Relaxed structures: Cmcm Zr3AlN(001) on Fm-3m Cu(111)

4 cells of Zr3AlN(001) on 14 of Cu(111), with [100] along [2-31]; the film is strained by +0.3% and −0.7% in the plane and +0.2% along its normal. The learned potential PET-MAD placed the film on the substrate, for up to three pairs of terminations. DFT then relaxed up to 6 Å on each side of the interface, with the rest of the substrate held and the rest of the film rigid, and the same atoms of each slab alone.

The interface (12 Al, 84 Cu, 12 N and 36 Zr atoms), relaxed in r2SCAN+rVV10:
144
Lattice="-1.262 6.5574 0 -11.3577 -2.1858 0 0 0 38.4" pbc="T T F"
Cu -10.095 -1.462 7.241
Cu -11.357 0.724 7.241
Cu -8.833 0.724 7.241
Cu -6.309 0.724 7.241
Cu -3.785 0.724 7.241
Cu -1.261 0.724 7.241
Cu -10.095 2.909 7.241
Cu -7.571 2.909 7.241
Cu -5.047 2.909 7.241
Cu -2.523 2.909 7.241
Cu -8.833 5.095 7.241
Cu -6.309 5.095 7.241
Cu -3.785 5.095 7.241
Cu -1.261 5.095 7.241
Cu -11.358 -0.734 9.268
Cu -8.834 -0.734 9.268
Cu -6.31 -0.734 9.268
Cu -10.096 1.452 9.268
Cu -7.572 1.452 9.268
Cu -5.048 1.452 9.268
Cu -2.524 1.452 9.268
Cu -11.358 3.638 9.268
Cu -8.834 3.638 9.268
Cu -6.31 3.638 9.268
Cu -3.786 3.638 9.268
Cu -1.262 3.638 9.268
Cu -5.048 5.824 9.268
Cu -2.524 5.824 9.268
Cu -11.353 -2.184 11.301
Cu -10.091 0.002 11.301
Cu -7.567 0.002 11.301
Cu -5.043 0.002 11.301
Cu -2.519 0.002 11.301
Cu -11.353 2.188 11.301
Cu -8.829 2.188 11.301
Cu -6.305 2.188 11.301
Cu -3.781 2.188 11.301
Cu -1.257 2.188 11.301
Cu -10.091 4.374 11.301
Cu -7.567 4.374 11.301
Cu -5.043 4.374 11.301
Cu -2.519 4.374 11.301
Cu -10.099 -1.479 13.33
Cu -11.354 0.723 13.338
Cu -8.831 0.728 13.33
Cu -1.268 0.739 13.342
Cu -6.306 0.751 13.32
Cu -8.828 5.091 13.344
Cu -6.294 5.099 13.32
Cu -3.787 0.735 13.354
Cu -10.076 2.923 13.382
Cu -7.571 2.94 13.364
Cu -5.038 2.926 13.368
Cu -2.532 2.931 13.359
Cu -3.778 5.106 13.373
Cu -1.244 5.1 13.366
Cu -8.853 -0.773 15.316
Cu -6.271 -0.703 15.296
Cu -7.585 1.504 15.339
Cu -11.334 -0.763 15.372
Cu -10.087 1.448 15.372
Cu -5.057 1.486 15.409
Cu -2.53 1.476 15.376
Cu -1.247 3.611 15.392
Cu -6.282 3.669 15.425
Cu -5.091 5.818 15.396
Cu -2.489 5.845 15.383
Cu -11.315 3.624 15.478
Cu -8.819 3.68 15.527
Cu -3.799 3.68 15.47
Cu -7.575 -0.026 17.176
Cu -2.609 -0.035 17.304
Cu -10.002 -0.041 17.364
Cu -2.463 4.406 17.431
Cu -5.085 0.148 17.511
Cu -11.352 2.033 17.457
Cu -1.194 2.03 17.455
Cu -8.893 2.152 17.514
Cu -6.447 2.245 17.458
Cu -3.729 2.191 17.47
Cu -12.535 4.314 17.549
Cu -7.434 4.546 17.451
Cu -10.033 4.405 17.895
Cu -4.896 4.306 18.046
Al -10.918 -0.5 19.55
Al -5.308 2.172 19.562
Al -11.571 3.047 19.606
Al -4.884 -0.89 19.69
Zr -1.74 -0.315 19.732
Zr -7.608 0.239 19.715
Zr -2.275 2.977 19.744
Zr -8.1 3.466 19.762
Zr -9.845 1.5 21.527
Zr -4.487 4.21 21.574
Zr -10.442 4.784 21.579
Zr -3.826 0.952 21.676
N -8.044 0.138 21.937
N -2.682 2.88 21.978
N -8.681 3.413 21.952
N -3.319 6.147 21.973
Zr -0.926 1.513 22.246
Zr -1.569 4.795 22.243
Zr -6.926 2.044 22.266
Zr -7.553 5.33 22.275
Zr -8.557 0.043 24.17
Al -5.19 0.688 24.19
Al -11.173 1.24 24.153
Zr -3.186 2.779 24.19
Zr -9.186 3.318 24.174
Al -5.807 3.968 24.172
Al -11.807 4.518 24.162
Zr -3.817 6.048 24.19
Zr -0.928 1.509 26.042
Zr -6.923 2.055 26.042
Zr -1.559 4.787 26.042
Zr -7.554 5.334 26.042
N -8.047 0.139 26.42
N -2.683 2.871 26.42
N -8.678 3.418 26.42
N -3.314 6.15 26.42
Zr -3.81 0.953 26.807
Zr -9.805 1.5 26.807
Zr -4.441 4.232 26.807
Zr -10.436 4.778 26.807
Zr -7.511 0.241 28.641
Zr -2.147 2.974 28.641
Zr -8.142 3.52 28.641
Zr -2.778 6.252 28.641
Al -10.888 -0.41 28.695
Al -5.524 2.322 28.695
Al -11.518 2.869 28.695
Al -6.155 5.601 28.695
Zr -3.741 0.97 30.519
Zr -9.735 1.517 30.519
Zr -4.372 4.249 30.519
Zr -10.366 4.795 30.519
N -7.95 0.157 30.97
N -2.587 2.889 30.97
N -8.581 3.436 30.97
N -3.218 6.168 30.97
Zr -0.908 1.509 31.199
Zr -6.902 2.055 31.199
Zr -1.539 4.788 31.199
Zr -7.533 5.334 31.199

The strained slab of Cmcm Zr3AlN(001) alone (12 Al, 12 N and 36 Zr atoms), relaxed in r2SCAN+rVV10:
60
Lattice="-1.262 6.5574 0 -11.3577 -2.1858 0 0 0 25.6" pbc="T T F"
Al -4.913 -0.937 7.004
Al -10.907 -0.397 7.005
Al -5.543 2.334 7.004
Al -11.539 2.887 7.004
Zr -1.588 -0.301 7.192
Zr -7.582 0.245 7.192
Zr -2.216 2.979 7.192
Zr -8.211 3.525 7.192
Zr -9.198 -1.765 8.955
Zr -3.835 0.967 8.955
Zr -9.83 1.513 8.954
Zr -4.467 4.245 8.953
N -2.04 -0.388 9.345
N -8.035 0.159 9.345
N -2.671 2.891 9.345
N -8.665 3.437 9.345
Zr -6.285 -1.205 9.707
Zr -0.921 1.528 9.708
Zr -6.916 2.074 9.707
Zr -1.553 4.806 9.708
Al -10.518 -2.02 11.571
Zr -2.547 -0.486 11.57
Zr -8.542 0.061 11.57
Al -5.155 0.712 11.571
Al -11.149 1.259 11.571
Zr -3.179 2.793 11.57
Zr -9.173 3.339 11.57
Al -5.786 3.991 11.571
Zr -6.284 -1.205 13.433
Zr -0.921 1.527 13.433
Zr -6.915 2.074 13.433
Zr -1.552 4.806 13.433
N -2.045 -0.389 13.811
N -8.039 0.157 13.811
N -2.676 2.89 13.811
N -8.67 3.436 13.811
Zr -9.166 -1.761 14.198
Zr -3.803 0.972 14.198
Zr -9.797 1.518 14.198
Zr -4.434 4.25 14.198
Zr -1.508 -0.286 16.032
Zr -7.503 0.26 16.032
Zr -2.139 2.992 16.032
Zr -8.134 3.539 16.032
Al -4.885 -0.938 16.086
Al -10.88 -0.392 16.086
Al -5.516 2.341 16.086
Al -11.511 2.887 16.086
Zr -9.097 -1.744 17.91
Zr -3.733 0.989 17.91
Zr -9.728 1.535 17.91
Zr -4.364 4.267 17.91
N -1.948 -0.371 18.361
N -7.942 0.175 18.361
N -2.579 2.907 18.361
N -8.573 3.454 18.361
Zr -6.263 -1.205 18.589
Zr -0.9 1.527 18.589
Zr -6.895 2.074 18.589
Zr -1.531 4.806 18.589

The interface (12 Al, 84 Cu, 12 N and 36 Zr atoms), relaxed in r2SCAN+rVV10:
144
Lattice="-1.262 6.5574 0 -11.3577 -2.1858 0 0 0 38.4" pbc="T T F"
Cu -10.095 -1.462 7.146
Cu -11.357 0.724 7.146
Cu -8.833 0.724 7.146
Cu -6.309 0.724 7.146
Cu -3.785 0.724 7.146
Cu -1.261 0.724 7.146
Cu -10.095 2.909 7.146
Cu -7.571 2.909 7.146
Cu -5.047 2.909 7.146
Cu -2.523 2.909 7.146
Cu -8.833 5.095 7.146
Cu -6.309 5.095 7.146
Cu -3.785 5.095 7.146
Cu -1.261 5.095 7.146
Cu -11.358 -0.734 9.174
Cu -8.834 -0.734 9.174
Cu -6.31 -0.734 9.174
Cu -10.096 1.452 9.174
Cu -7.572 1.452 9.174
Cu -5.048 1.452 9.174
Cu -2.524 1.452 9.174
Cu -11.358 3.638 9.174
Cu -8.834 3.638 9.174
Cu -6.31 3.638 9.174
Cu -3.786 3.638 9.174
Cu -1.262 3.638 9.174
Cu -5.048 5.824 9.174
Cu -2.524 5.824 9.174
Cu -11.353 -2.184 11.207
Cu -10.091 0.002 11.207
Cu -7.567 0.002 11.207
Cu -5.043 0.002 11.207
Cu -2.519 0.002 11.207
Cu -11.353 2.188 11.207
Cu -8.829 2.188 11.207
Cu -6.305 2.188 11.207
Cu -3.781 2.188 11.207
Cu -1.257 2.188 11.207
Cu -10.091 4.374 11.207
Cu -7.567 4.374 11.207
Cu -5.043 4.374 11.207
Cu -2.519 4.374 11.207
Cu -11.353 0.738 13.239
Cu -3.779 0.706 13.248
Cu -5.043 2.913 13.242
Cu -10.073 -1.467 13.251
Cu -7.555 -1.452 13.259
Cu -8.835 0.73 13.255
Cu -6.312 0.738 13.26
Cu -1.26 0.726 13.251
Cu -10.096 2.921 13.267
Cu -7.569 2.927 13.252
Cu -2.526 2.912 13.254
Cu -6.297 5.118 13.273
Cu -3.775 5.096 13.294
Cu -1.252 5.13 13.266
Cu -11.315 -0.743 15.222
Cu -1.259 3.685 15.238
Cu -8.809 -0.737 15.302
Cu -6.317 -0.69 15.323
Cu -5.006 1.433 15.265
Cu -2.555 1.42 15.282
Cu -10.102 1.477 15.306
Cu -7.604 1.489 15.291
Cu -8.842 3.649 15.31
Cu -3.814 3.603 15.326
Cu -6.289 3.668 15.265
Cu -11.326 3.649 15.391
Cu -5.017 5.799 15.402
Cu -2.519 5.854 15.359
Cu -1.22 2.181 17.096
Cu -6.219 2.197 17.189
Cu -10.098 0.02 17.277
Cu -7.547 4.342 17.264
Cu -2.56 4.281 17.276
Cu -11.292 -2.14 17.417
Cu -5.037 0.017 17.373
Cu -7.645 0.137 17.391
Cu -11.398 2.175 17.478
Cu -8.935 2.245 17.493
Cu -10.011 4.463 17.54
Cu -2.473 -0.047 17.617
Cu -3.695 2.133 17.562
Cu -5.037 4.353 17.59
Zr -6.669 -0.957 19.619
Zr -1.325 1.8 19.597
Zr -7.259 2.338 19.598
Zr -1.979 5.085 19.648
N -11.003 -1.759 20.048
Zr -9.817 0.176 20
N -11.623 1.529 20.04
Zr -3.826 -0.37 20.137
N -5.608 0.951 20.11
Zr -10.472 3.451 20.092
N -6.229 4.253 20.081
Zr -4.461 2.886 20.185
Al -8.145 -1.2 22.12
Al -8.763 2.051 22.111
Zr -0.076 0.35 22.229
Al -2.733 1.516 22.156
Zr -0.706 3.614 22.225
Zr -6.729 4.153 22.246
Al -3.379 4.815 22.165
Zr -6.097 0.87 22.25
Zr -3.818 -0.383 24.083
Zr -9.812 0.164 24.083
Zr -4.447 2.896 24.076
Zr -10.439 3.444 24.072
N -10.935 -1.753 24.462
N -5.572 0.979 24.462
N -11.566 1.525 24.462
N -6.203 4.258 24.462
Zr -6.698 -0.937 24.845
Zr -1.334 1.795 24.845
Zr -7.329 2.341 24.845
Zr -1.965 5.074 24.845
Zr -10.421 -1.651 26.71
Al -2.451 -0.118 26.693
Al -8.445 0.428 26.693
Zr -5.057 1.082 26.71
Zr -11.052 1.628 26.71
Al -3.082 3.16 26.693
Al -9.076 3.707 26.693
Zr -5.688 4.36 26.71
Zr -6.707 -0.937 28.567
Zr -1.344 1.796 28.567
Zr -7.338 2.342 28.567
Zr -1.975 5.074 28.567
N -10.949 -1.751 28.92
N -5.586 0.981 28.92
N -11.58 1.527 28.92
N -6.217 4.259 28.92
Zr -3.8 -0.376 29.322
Zr -9.794 0.171 29.322
Zr -4.431 2.903 29.322
Zr -10.425 3.45 29.322
Zr -11.418 -1.843 31.064
Zr -6.055 0.889 31.064
Zr -12.049 1.436 31.064
Zr -6.686 4.168 31.064
Al -8.109 -1.208 31.271
Al -2.745 1.524 31.271
Al -8.74 2.07 31.271
Al -3.377 4.802 31.271

The strained slab of Cmcm Zr3AlN(001) alone (12 Al, 12 N and 36 Zr atoms), relaxed in r2SCAN+rVV10:
60
Lattice="-1.262 6.5574 0 -11.3577 -2.1858 0 0 0 25.6" pbc="T T F"
Zr -6.721 -0.934 6.999
Zr -1.358 1.799 6.999
Zr -7.353 2.345 6.999
Zr -1.989 5.078 6.999
N -11.002 -1.758 7.231
N -5.638 0.974 7.23
N -11.632 1.521 7.231
N -6.269 4.253 7.23
Zr -3.873 -0.387 7.689
Zr -9.868 0.16 7.69
Zr -4.505 2.892 7.689
Zr -10.499 3.439 7.69
Al -8.081 -1.196 9.523
Al -2.718 1.536 9.523
Al -8.712 2.083 9.523
Al -3.349 4.814 9.523
Zr -0.095 0.341 9.553
Zr -6.088 0.887 9.553
Zr -0.725 3.62 9.553
Zr -6.719 4.166 9.553
Zr -3.803 -0.373 11.413
Zr -9.797 0.174 11.412
Zr -4.434 2.906 11.413
Zr -10.428 3.452 11.413
N -10.923 -1.744 11.787
N -5.559 0.989 11.787
N -11.554 1.535 11.787
N -6.19 4.267 11.787
Zr -6.685 -0.927 12.169
Zr -1.322 1.805 12.169
Zr -7.316 2.351 12.169
Zr -1.953 5.083 12.169
Zr -10.408 -1.641 14.034
Al -2.439 -0.109 14.017
Al -8.433 0.438 14.017
Zr -5.045 1.091 14.034
Zr -11.039 1.638 14.034
Al -3.069 3.17 14.017
Al -9.064 3.716 14.017
Zr -5.676 4.37 14.034
Zr -6.695 -0.927 15.892
Zr -1.331 1.805 15.892
Zr -7.326 2.352 15.892
Zr -1.962 5.084 15.892
N -10.937 -1.742 16.245
N -5.573 0.99 16.245
N -11.568 1.537 16.245
N -6.204 4.269 16.245
Zr -3.787 -0.366 16.646
Zr -9.781 0.181 16.646
Zr -4.418 2.913 16.646
Zr -10.412 3.459 16.646
Zr -11.406 -1.833 18.388
Zr -6.042 0.899 18.388
Zr -12.037 1.445 18.388
Zr -6.673 4.178 18.388
Al -8.096 -1.199 18.596
Al -2.733 1.533 18.596
Al -8.727 2.08 18.596
Al -3.364 4.812 18.596
